Relaxed structures from a DFT study of an adlayer of C6H6 on Si-terminated Mo5Si3(110)

They can include metastable forms and reference structures, such as a clean host or a free molecule. Learned potentials proposed many of the starting structures, and made any amorphous part.

A slab (C18H18Mo30Si24), relaxed in rev-vdW-DF2 with the first 21 atoms held:
90
Lattice="10.0396 0 0 -0.743 10.012 0 0 0 27.5" pbc="T T F"
Si 9.141 0.834 6
Si 7.344 2.503 6
Si 5.547 4.172 6
Si 3.75 5.84 6
Si 1.953 7.509 6
Si 0.156 9.178 6
Mo 6.842 0.161 7.01
Mo 1.4 1.508 7.01
Mo 3.248 3.498 7.01
Mo 7.846 4.845 7.01
Mo -0.346 6.835 7.01
Mo 4.251 8.183 7.01
Si 4.121 0.834 7.129
Si 0.527 4.172 7.129
Si 6.973 7.509 7.129
Mo 8.93 2.409 8.058
Mo 5.758 2.597 8.058
Mo 5.335 5.746 8.058
Mo 2.164 5.935 8.058
Mo 1.741 9.083 8.058
Mo 8.61 9.272 8.058
Mo 5.003 0.016 9.43
Si 0.777 0.835 9.379
Si 7.466 0.834 9.376
Mo 3.241 1.653 9.43
Mo 1.409 3.354 9.43
Si 3.876 4.17 9.377
Si 7.22 4.174 9.378
Mo -0.353 4.99 9.432
Mo 7.855 6.691 9.431
Si 0.28 7.506 9.38
Si 3.628 7.509 9.377
Mo 6.092 8.327 9.431
Mo 8.945 2.429 10.72
Mo 5.744 2.581 10.73
Mo 5.357 5.765 10.724
Mo 2.15 5.915 10.729
Mo 1.759 9.099 10.724
Mo 8.592 9.253 10.728
Mo 6.84 0.161 11.731
Mo 1.404 1.509 11.737
Mo 3.244 3.495 11.732
Mo 7.849 4.846 11.735
Mo -0.349 6.835 11.74
Mo 4.257 8.187 11.731
Si 4.123 0.834 11.844
Si 0.525 4.171 11.843
Si 6.975 7.511 11.85
Si 9.142 0.842 12.744
Si 7.347 2.503 12.765
Si 5.546 4.174 12.76
Si 3.759 5.847 12.755
Si 1.955 7.509 12.759
Si 0.156 9.177 12.755
H 1.31 4.923 14.677
H 4.306 2.101 14.837
H 2.901 0.055 14.861
H 6.29 6.322 15.109
H -0.115 2.951 15.186
H 6.033 8.799 15.161
C 7.131 6.952 15.414
C 6.986 8.341 15.439
C 3.706 0.17 15.592
C 4.5 1.317 15.574
C 1.526 4.308 15.555
C 0.721 3.204 15.845
H 8.462 5.28 15.755
C 8.348 6.367 15.776
C 8.062 9.144 15.824
H 8.686 0.218 15.85
H 3.232 5.491 16.153
C 9.421 7.17 16.165
C 9.28 8.56 16.185
C 2.6 4.63 16.387
H 0.329 6.708 16.45
C 5.521 1.475 16.512
H 6.14 2.376 16.498
H 0.082 9.191 16.485
C 3.189 9.19 16.55
H 2.572 8.288 16.559
C 0.991 2.424 16.972
H 0.363 1.56 17.203
C 5.742 0.489 17.476
C 2.869 3.848 17.512
C 4.204 9.352 17.495
C 2.065 2.745 17.804
H 6.541 0.61 18.21
H 3.715 4.092 18.157
H 4.382 8.578 18.244
H 2.285 2.125 18.675

A slab (C24H24Mo30Si24), relaxed in rev-vdW-DF2 with the first 21 atoms held:
102
Lattice="10.0396 0 0 -0.743 10.012 0 0 0 27.5" pbc="T T F"
Si 9.141 0.834 6
Si 7.344 2.503 6
Si 5.547 4.172 6
Si 3.75 5.84 6
Si 1.953 7.509 6
Si 0.156 9.178 6
Mo 6.842 0.161 7.01
Mo 1.4 1.508 7.01
Mo 3.248 3.498 7.01
Mo 7.846 4.845 7.01
Mo -0.346 6.835 7.01
Mo 4.251 8.183 7.01
Si 4.121 0.834 7.129
Si 0.527 4.172 7.129
Si 6.973 7.509 7.129
Mo 8.93 2.409 8.058
Mo 5.758 2.597 8.058
Mo 5.335 5.746 8.058
Mo 2.164 5.935 8.058
Mo 1.741 9.083 8.058
Mo 8.61 9.272 8.058
Mo 5.003 0.017 9.432
Si 0.777 0.832 9.379
Si 7.466 0.833 9.377
Mo 3.239 1.65 9.432
Mo 1.407 3.35 9.429
Si 3.874 4.167 9.377
Si 7.219 4.173 9.379
Mo -0.357 4.989 9.429
Mo 7.851 6.69 9.431
Si 0.277 7.509 9.377
Si 3.63 7.512 9.379
Mo 6.091 8.327 9.433
Mo 8.947 2.425 10.728
Mo 5.743 2.583 10.726
Mo 5.347 5.763 10.729
Mo 2.144 5.908 10.709
Mo 1.761 9.094 10.731
Mo 8.594 9.253 10.727
Mo 6.845 0.163 11.732
Mo 1.403 1.51 11.738
Mo 3.243 3.492 11.735
Mo 7.847 4.848 11.739
Mo -0.356 6.825 11.733
Mo 4.249 8.187 11.747
Si 4.122 0.834 11.845
Si 0.522 4.169 11.84
Si 6.966 7.507 11.844
Si 1.937 7.481 12.746
Si 0.158 9.177 12.748
Si 9.145 0.837 12.761
Si 7.345 2.504 12.757
Si 5.541 4.175 12.759
Si 3.731 5.837 12.751
H 7.922 8.332 14.496
H 1.091 4.602 14.659
H 5.286 9.337 14.981
H 3.736 0.311 15.069
H 8.82 6.127 15.181
C 1.046 3.815 15.419
C 4.448 8.745 15.358
C 3.166 9.299 15.41
H 5.925 1.868 15.483
H 3.189 3.53 15.463
H 8.926 3.857 15.564
C 8.114 8.13 15.553
H 6.177 4.327 15.725
H 5.673 7.013 15.764
C 4.665 7.435 15.795
C 2.225 3.222 15.877
C -0.187 3.409 15.932
C 8.606 6.883 15.942
C 2.096 8.538 15.892
H 1.093 8.972 15.944
H 8.215 0.075 16.194
C 3.595 6.672 16.268
C 2.311 7.221 16.313
C 5.98 2.313 16.481
C 7.847 9.111 16.508
C 6.118 3.696 16.617
H 3.76 5.648 16.609
H 1.474 6.626 16.68
C 2.171 2.233 16.861
C 9.799 2.423 16.92
H 3.094 1.778 17.225
H 8.832 2.122 17.33
C 8.826 6.613 17.294
C 0.938 1.835 17.383
H 5.805 0.42 17.511
C 5.916 1.501 17.617
H 9.207 5.636 17.6
C 6.182 4.271 17.888
C 8.064 8.841 17.86
H 6.29 5.353 17.992
H 0.898 1.058 18.15
C 8.553 7.593 18.253
H 7.85 9.607 18.61
C 5.988 2.077 18.887
C 6.118 3.461 19.023
H 8.724 7.382 19.31
H 5.935 1.444 19.775
H 6.168 3.91 20.016

A slab (C24H24Mo30Si24), relaxed in rev-vdW-DF2 with the first 21 atoms held:
102
Lattice="10.0396 0 0 -0.743 10.012 0 0 0 27.5" pbc="T T F"
Si 9.141 0.834 6
Si 7.344 2.503 6
Si 5.547 4.172 6
Si 3.75 5.84 6
Si 1.953 7.509 6
Si 0.156 9.178 6
Mo 6.842 0.161 7.01
Mo 1.4 1.508 7.01
Mo 3.248 3.498 7.01
Mo 7.846 4.845 7.01
Mo -0.346 6.835 7.01
Mo 4.251 8.183 7.01
Si 4.121 0.834 7.129
Si 0.527 4.172 7.129
Si 6.973 7.509 7.129
Mo 8.93 2.409 8.058
Mo 5.758 2.597 8.058
Mo 5.335 5.746 8.058
Mo 2.164 5.935 8.058
Mo 1.741 9.083 8.058
Mo 8.61 9.272 8.058
Mo 5.006 0.023 9.436
Si 0.777 0.806 9.387
Si 7.485 0.82 9.379
Mo 3.24 1.65 9.432
Mo 1.404 3.345 9.398
Si 3.872 4.179 9.379
Si 7.226 4.177 9.402
Mo -0.358 5.004 9.425
Mo 7.853 6.685 9.418
Si 0.29 7.528 9.389
Si 3.607 7.518 9.387
Mo 6.084 8.323 9.407
Mo 8.915 2.44 10.725
Mo 5.742 2.587 10.739
Mo 5.375 5.742 10.748
Mo 2.165 5.912 10.746
Mo 1.768 9.094 10.836
Mo 8.594 9.242 10.776
Mo 6.816 0.148 11.726
Mo 1.399 1.573 11.71
Mo 3.227 3.475 11.723
Si 0.559 4.132 11.74
Mo 4.335 8.203 11.716
Mo -0.38 6.752 11.771
Si 6.95 7.545 11.768
Si 4.111 0.837 11.852
Mo 7.864 4.865 11.863
Si 9.135 0.893 12.734
Si 3.789 5.846 12.731
Si 7.32 2.49 12.77
Si 5.523 4.148 12.791
Si 2.066 7.519 12.82
Si 0.122 9.258 12.784
H 8.466 5.178 14.02
H 0.834 5.253 14.048
C 0.313 6.214 13.99
C 8.925 6.202 13.959
C 1.101 7.384 14.503
C 0.216 8.641 14.632
C 8.216 7.248 14.703
H 5.217 0.681 14.864
H 1.754 2.169 15.004
H 7.174 7.071 14.984
C 8.867 8.368 15.098
H 9.331 2.417 15.166
H 0.718 9.423 15.222
H 4.374 5.643 15.411
H 1.686 7.147 15.408
H 7.515 1.194 15.626
C 1.325 2.941 15.651
C -0.06 3.083 15.741
H 8.353 9.117 15.706
C 5.393 0.956 15.909
H 4.385 8.068 15.953
C 6.689 1.249 16.339
H 3.244 3.687 16.296
C 4.947 6.005 16.268
C 2.162 3.804 16.362
H 3.318 0.775 16.485
C 9.427 4.09 16.534
H 8.344 4.213 16.586
C 4.947 7.366 16.575
C 4.333 1.006 16.816
H 5.675 4.039 16.802
C 5.676 5.104 17.047
C 1.611 4.812 17.156
C 0.224 4.959 17.239
C 6.926 1.601 17.669
H 2.271 5.49 17.703
C 5.677 7.832 17.671
H -0.211 5.759 17.842
H 5.677 8.895 17.913
H 7.942 1.832 17.999
C 4.566 1.36 18.146
C 6.406 5.571 18.142
C 6.406 6.933 18.452
C 5.862 1.659 18.573
H 6.975 4.869 18.756
H 3.733 1.41 18.85
H 6.977 7.297 19.309
H 6.043 1.938 19.613

A slab (C24H24Mo30Si24), relaxed in rev-vdW-DF2 with the first 21 atoms held:
102
Lattice="10.0396 0 0 -0.743 10.012 0 0 0 27.5" pbc="T T F"
Si 9.141 0.834 6
Si 7.344 2.503 6
Si 5.547 4.172 6
Si 3.75 5.84 6
Si 1.953 7.509 6
Si 0.156 9.178 6
Mo 6.842 0.161 7.01
Mo 1.4 1.508 7.01
Mo 3.248 3.498 7.01
Mo 7.846 4.845 7.01
Mo -0.346 6.835 7.01
Mo 4.251 8.183 7.01
Si 4.121 0.834 7.129
Si 0.527 4.172 7.129
Si 6.973 7.509 7.129
Mo 8.93 2.409 8.058
Mo 5.758 2.597 8.058
Mo 5.335 5.746 8.058
Mo 2.164 5.935 8.058
Mo 1.741 9.083 8.058
Mo 8.61 9.272 8.058
Mo 5.002 0.017 9.432
Si 0.777 0.832 9.379
Si 7.466 0.833 9.377
Mo 3.239 1.65 9.432
Mo 1.407 3.35 9.429
Si 3.874 4.166 9.377
Si 7.219 4.173 9.379
Mo -0.357 4.988 9.428
Mo 7.851 6.689 9.431
Si 0.277 7.509 9.377
Si 3.63 7.512 9.38
Mo 6.091 8.327 9.433
Mo 8.947 2.425 10.728
Mo 5.743 2.583 10.726
Mo 5.346 5.763 10.729
Mo 2.144 5.908 10.709
Mo 1.76 9.095 10.731
Mo 8.593 9.252 10.727
Mo 6.844 0.162 11.732
Mo 1.403 1.51 11.738
Mo 3.243 3.492 11.735
Mo 7.847 4.848 11.739
Mo -0.356 6.825 11.733
Mo 4.248 8.187 11.748
Si 4.121 0.833 11.846
Si 0.522 4.169 11.839
Si 6.966 7.507 11.844
Si 1.937 7.482 12.746
Si 0.156 9.177 12.748
Si 9.144 0.835 12.762
Si 7.345 2.503 12.758
Si 5.541 4.175 12.76
Si 3.731 5.837 12.75
H 7.934 8.28 14.492
H 1.065 4.515 14.652
H 5.306 9.306 15.009
H 3.771 0.317 15.091
H 8.738 6.043 15.188
C 1.035 3.75 15.434
C 4.455 8.723 15.37
C 3.181 9.296 15.417
H 6.003 1.849 15.492
H 3.18 3.481 15.459
H 8.917 3.778 15.601
C 8.115 8.075 15.55
H 6.15 4.314 15.765
H 5.649 6.968 15.767
C 4.647 7.404 15.793
C 2.224 3.179 15.894
C 8.556 6.811 15.945
C 2.094 8.545 15.877
H 1.098 8.995 15.926
C -0.189 3.347 15.972
H 8.301 0.05 16.182
C 3.56 6.651 16.243
C 2.284 7.219 16.281
C 6.01 2.285 16.496
C 7.89 9.072 16.5
C 6.089 3.671 16.649
H 3.706 5.62 16.573
H 1.433 6.63 16.629
C 2.189 2.218 16.907
C 9.816 2.39 16.988
H 3.12 1.779 17.272
C 8.767 6.539 17.299
H 8.856 2.092 17.416
H 5.879 0.377 17.503
C 0.966 1.826 17.455
C 5.944 1.46 17.622
H 9.11 5.55 17.609
C 6.092 4.235 17.926
C 8.098 8.801 17.853
H 6.154 5.319 18.044
H 0.94 1.072 18.245
C 8.535 7.535 18.252
H 7.918 9.579 18.599
C 5.955 2.025 18.899
C 6.025 3.412 19.051
H 8.699 7.323 19.31
H 5.901 1.381 19.779
H 6.028 3.852 20.05

A slab (C24H24Mo30Si24), relaxed in rev-vdW-DF2 with the first 21 atoms held:
102
Lattice="10.0396 0 0 -0.743 10.012 0 0 0 27.5" pbc="T T F"
Si 9.141 0.834 6
Si 7.344 2.503 6
Si 5.547 4.172 6
Si 3.75 5.84 6
Si 1.953 7.509 6
Si 0.156 9.178 6
Mo 6.842 0.161 7.01
Mo 1.4 1.508 7.01
Mo 3.248 3.498 7.01
Mo 7.846 4.845 7.01
Mo -0.346 6.835 7.01
Mo 4.251 8.183 7.01
Si 4.121 0.834 7.129
Si 0.527 4.172 7.129
Si 6.973 7.509 7.129
Mo 8.93 2.409 8.058
Mo 5.758 2.597 8.058
Mo 5.335 5.746 8.058
Mo 2.164 5.935 8.058
Mo 1.741 9.083 8.058
Mo 8.61 9.272 8.058
Mo 5.001 0.018 9.432
Si 0.776 0.834 9.379
Si 7.465 0.834 9.377
Mo 3.239 1.651 9.432
Mo 1.406 3.352 9.429
Si 3.873 4.167 9.378
Si 7.219 4.174 9.378
Mo -0.357 4.99 9.429
Mo 7.85 6.691 9.431
Si 0.277 7.51 9.378
Si 3.628 7.512 9.38
Mo 6.09 8.328 9.432
Mo 8.945 2.429 10.727
Mo 5.742 2.583 10.725
Mo 5.345 5.765 10.728
Mo 2.143 5.911 10.713
Mo 1.758 9.097 10.732
Mo 8.591 9.255 10.725
Mo 6.842 0.164 11.732
Mo 1.403 1.512 11.738
Mo 3.241 3.494 11.736
Mo 7.846 4.851 11.739
Mo -0.359 6.827 11.734
Mo 4.246 8.189 11.748
Si 4.12 0.835 11.845
Si 0.522 4.171 11.841
Si 6.964 7.509 11.844
Si 1.935 7.487 12.748
Si 0.15 9.178 12.746
Si 9.145 0.843 12.756
Si 7.343 2.506 12.759
Si 5.54 4.176 12.756
Si 3.732 5.839 12.753
H 7.788 8.444 14.473
H 0.873 4.704 14.645
H 5.136 9.524 15.047
H 3.596 0.524 15.088
H 8.581 6.224 15.23
C 0.854 3.948 15.436
C 4.284 8.94 15.403
C 3.006 9.508 15.427
H 5.833 2.09 15.493
H 3.001 3.698 15.457
C 7.963 8.266 15.537
H 8.736 3.963 15.616
H 5.961 4.556 15.758
H 5.482 7.198 15.835
C 4.477 7.628 15.842
C 2.049 3.392 15.898
C 1.917 8.755 15.877
H 0.918 9.198 15.909
C 9.674 3.544 15.986
C 8.398 7.011 15.967
H 8.149 0.259 16.116
C 3.388 6.872 16.283
C 2.108 7.433 16.294
C 5.846 2.529 16.496
C 7.734 9.287 16.46
C 5.915 3.916 16.645
H 3.533 5.845 16.623
H 1.256 6.843 16.633
C 2.026 2.443 16.922
C 9.651 2.598 17.013
H 2.962 2.014 17.288
C 8.598 6.772 17.328
H 8.695 2.298 17.449
H 5.738 0.622 17.509
C 0.808 2.047 17.48
C 5.796 1.706 17.625
H 8.936 5.789 17.665
C 7.93 9.048 17.822
C 5.924 4.484 17.92
H 5.977 5.568 18.035
H 0.792 1.302 18.277
C 8.36 7.791 18.255
H 7.745 9.843 18.547
C 5.812 2.275 18.9
C 5.873 3.663 19.048
H 8.514 7.604 19.32
H 5.77 1.633 19.782
H 5.88 4.106 20.046

A slab (Mo30Si24), relaxed in rev-vdW-DF2 with the first 21 atoms held:
54
Lattice="10.0396 0 0 -0.743 10.012 0 0 0 27.5" pbc="T T F"
Si 9.141 0.834 6
Si 7.344 2.503 6
Si 5.547 4.172 6
Si 3.75 5.84 6
Si 1.953 7.509 6
Si 0.156 9.178 6
Mo 6.842 0.161 7.01
Mo 1.4 1.508 7.01
Mo 3.248 3.498 7.01
Mo 7.846 4.845 7.01
Mo -0.346 6.835 7.01
Mo 4.251 8.183 7.01
Si 4.121 0.834 7.129
Si 0.527 4.172 7.129
Si 6.973 7.509 7.129
Mo 8.93 2.409 8.058
Mo 5.758 2.597 8.058
Mo 5.335 5.746 8.058
Mo 2.164 5.935 8.058
Mo 1.741 9.083 8.058
Mo 8.61 9.272 8.058
Mo 5.002 0.016 9.433
Si 0.776 0.836 9.377
Si 7.466 0.833 9.377
Mo 3.241 1.653 9.433
Mo 1.409 3.354 9.433
Si 3.873 4.171 9.377
Si 7.221 4.174 9.377
Mo -0.354 4.989 9.433
Mo 7.854 6.692 9.433
Si 0.278 7.507 9.377
Si 3.628 7.51 9.377
Mo 6.092 8.327 9.433
Mo 8.946 2.428 10.722
Mo 5.741 2.579 10.723
Mo 5.352 5.765 10.723
Mo 2.147 5.916 10.723
Mo 1.759 9.102 10.722
Mo 8.592 9.254 10.723
Mo 6.841 0.159 11.736
Mo 1.405 1.512 11.734
Mo 3.245 3.495 11.735
Mo 7.846 4.848 11.736
Mo -0.348 6.833 11.736
Mo 4.255 8.183 11.736
Si 4.123 0.833 11.851
Si 0.526 4.172 11.851
Si 6.974 7.51 11.852
Si 0.157 9.179 12.75
Si 9.143 0.837 12.751
Si 7.343 2.503 12.752
Si 5.546 4.171 12.752
Si 3.749 5.839 12.754
Si 1.953 7.51 12.751
